Relaxed point defects in KGa3O5 (Pna21)

Each is one defect in a periodic cell, named by the atoms that it adds and removes. Nearby atoms may have rearranged, and its site needn't be the most stable one. Unless it was free, the lattice is the bulk crystal's, which may come from another functional.

One interstitial H atom (Ga24HK8O40, charge +1), loosely relaxed in r2SCAN:
73
Lattice="-8.0908 0 5.0868 -8.0908 0 -5.0868 0 -12.4921 0" pbc="T T T"
O -8.636 -12.048 -3.118
O -7.219 -8.268 -3.104
O -10.001 -5.341 -3.079
O -5.955 -0.935 -3.074
O -11.24 -10.515 -3.007
O -8.375 -2.6 -2.911
O -11.053 -1.115 -2.6
O -7.03 -5.211 -2.54
K -6.022 -10.501 -2.405
Ga -6.369 -6.856 -2.387
Ga -11.742 -5.197 -2.379
Ga -7.685 -1.044 -2.384
Ga -10.423 -11.961 -2.341
Ga -8.566 -4.288 -2.283
Ga -4.523 -1.938 -2.268
K -9.933 -8.384 -2.248
O -6.066 -7.397 -0.595
O -11.586 -5.795 -0.581
O -3.492 -5.797 -0.597
O -13.055 -1.996 -0.553
O -7.508 -0.405 -0.593
O -10.271 -11.596 -0.49
O -2.148 -11.599 -0.51
O -14.303 -7.184 -0.54
O -0.849 -4.288 -0.53
O -9.02 -4.214 -0.526
O -4.893 -1.873 -0.485
O -7.863 -9.919 -0.391
O -11.787 -8.817 -0.292
O -3.278 -8.67 -0.092
O -1.157 -7.399 -0.073
O -9.069 -7.283 -0.052
O -13.271 -11.371 0.006
O -5.106 -11.227 -0.044
H -2.06 -8.093 -0.042
Ga -12.545 -7.268 0.14
Ga -8.524 -11.477 0.163
Ga -0.402 -11.503 0.154
Ga -15.675 -8.272 0.214
Ga -7.571 -8.256 0.244
Ga -4.414 -7.251 0.187
Ga -9.792 -5.667 0.17
Ga -1.75 -5.641 0.175
K -14.337 -4.134 0.23
K -6.248 -4.047 0.16
K -10.307 -2.061 0.156
K -2.142 -2.07 0.169
Ga -13.853 -0.568 0.17
Ga -5.722 -0.427 0.171
Ga -11.69 -10.537 0.294
Ga -3.483 -10.508 0.296
O -8.644 -12.022 1.973
O -7.145 -8.272 2.014
O -12.683 -6.709 1.953
O -4.594 -6.691 1.974
O -10.021 -5.303 2.011
O -5.948 -0.869 1.998
O -11.272 -10.487 2.077
O -4.368 -3.669 2.153
O -8.405 -2.568 2.171
O -12.525 -3.661 2.257
O -7.042 -5.168 2.424
K -9.918 -8.302 2.463
O -11.06 -1.092 2.461
Ga -10.432 -11.937 2.727
K -5.911 -10.454 2.739
Ga -6.384 -6.797 2.695
Ga -11.763 -5.204 2.675
Ga -7.689 -1.019 2.68
Ga -8.572 -4.267 2.765
Ga -4.539 -1.962 2.76
O -7.548 -0.469 4.498
O -7.905 -9.915 4.659

One interstitial H atom (Ga24HK8O40, charge -1), loosely relaxed in r2SCAN:
73
Lattice="-8.0908 0 5.0868 -8.0908 0 -5.0868 0 -12.4921 0" pbc="T T T"
O -8.648 -12.033 -3.131
O -11.262 -10.507 -3.058
O -10.032 -5.241 -3.094
O -6.018 -1.014 -3.085
O -7.195 -8.229 -3.017
O -8.583 -2.546 -2.734
O -11.148 -1.05 -2.591
K -10.046 -8.239 -2.5
O -7.069 -5.06 -2.507
Ga -10.433 -11.932 -2.368
K -5.955 -10.417 -2.413
Ga -11.781 -5.147 -2.437
Ga -7.739 -1.039 -2.359
Ga -6.487 -6.741 -2.291
Ga -4.564 -1.997 -2.266
Ga -8.662 -4.279 -2.15
O -11.675 -5.704 -0.665
O -12.038 -8.936 -0.554
O -8.747 -7.058 -0.59
O -3.425 -5.759 -0.579
O -13.148 -2.081 -0.579
O -7.556 -0.401 -0.577
O -10.224 -11.543 -0.538
O -2.115 -11.517 -0.549
O -14.173 -7.19 -0.507
O -6.062 -7.212 -0.519
O -0.843 -4.156 -0.523
O -5.043 -2.019 -0.512
O -9.155 -4.281 -0.409
O -3.578 -8.791 -0.273
O -5.03 -11.439 -0.199
O -7.697 -9.914 -0.229
O -13.213 -11.502 -0.036
O -0.956 -7.234 -0.017
Ga -0.387 -11.44 0.149
Ga -4.355 -7.24 0.138
Ga -8.51 -11.436 0.181
Ga -11.697 -10.529 0.207
Ga -7.565 -8.153 0.218
Ga -12.363 -7.303 0.224
Ga -9.895 -5.855 0.197
Ga -1.648 -5.597 0.175
K -14.252 -4.322 0.222
K -6.312 -4.221 0.171
K -10.381 -2.12 0.203
K -2.243 -2.101 0.231
Ga -13.902 -0.638 0.166
Ga -5.781 -0.528 0.162
Ga -3.55 -10.517 0.254
Ga -15.607 -8.16 0.286
H -10.755 -7.287 0.862
O -4.576 -6.679 1.933
O -8.688 -12.016 1.978
O -11.243 -10.453 1.978
O -7.259 -8.14 2.019
O -12.827 -6.601 1.992
O -4.367 -3.608 2.034
O -5.989 -0.842 2.007
O -9.944 -5.328 2.062
O -8.392 -2.56 2.128
O -12.372 -3.657 2.181
O -11.13 -1.059 2.524
O -6.951 -5.112 2.572
Ga -10.479 -11.905 2.713
Ga -11.712 -5.25 2.681
Ga -4.596 -1.965 2.748
Ga -7.732 -1.008 2.684
K -5.894 -10.309 2.78
Ga -6.324 -6.784 2.76
Ga -8.541 -4.258 2.779
K -9.819 -8.439 2.911
O -7.589 -0.458 4.501
O -7.762 -9.875 4.771
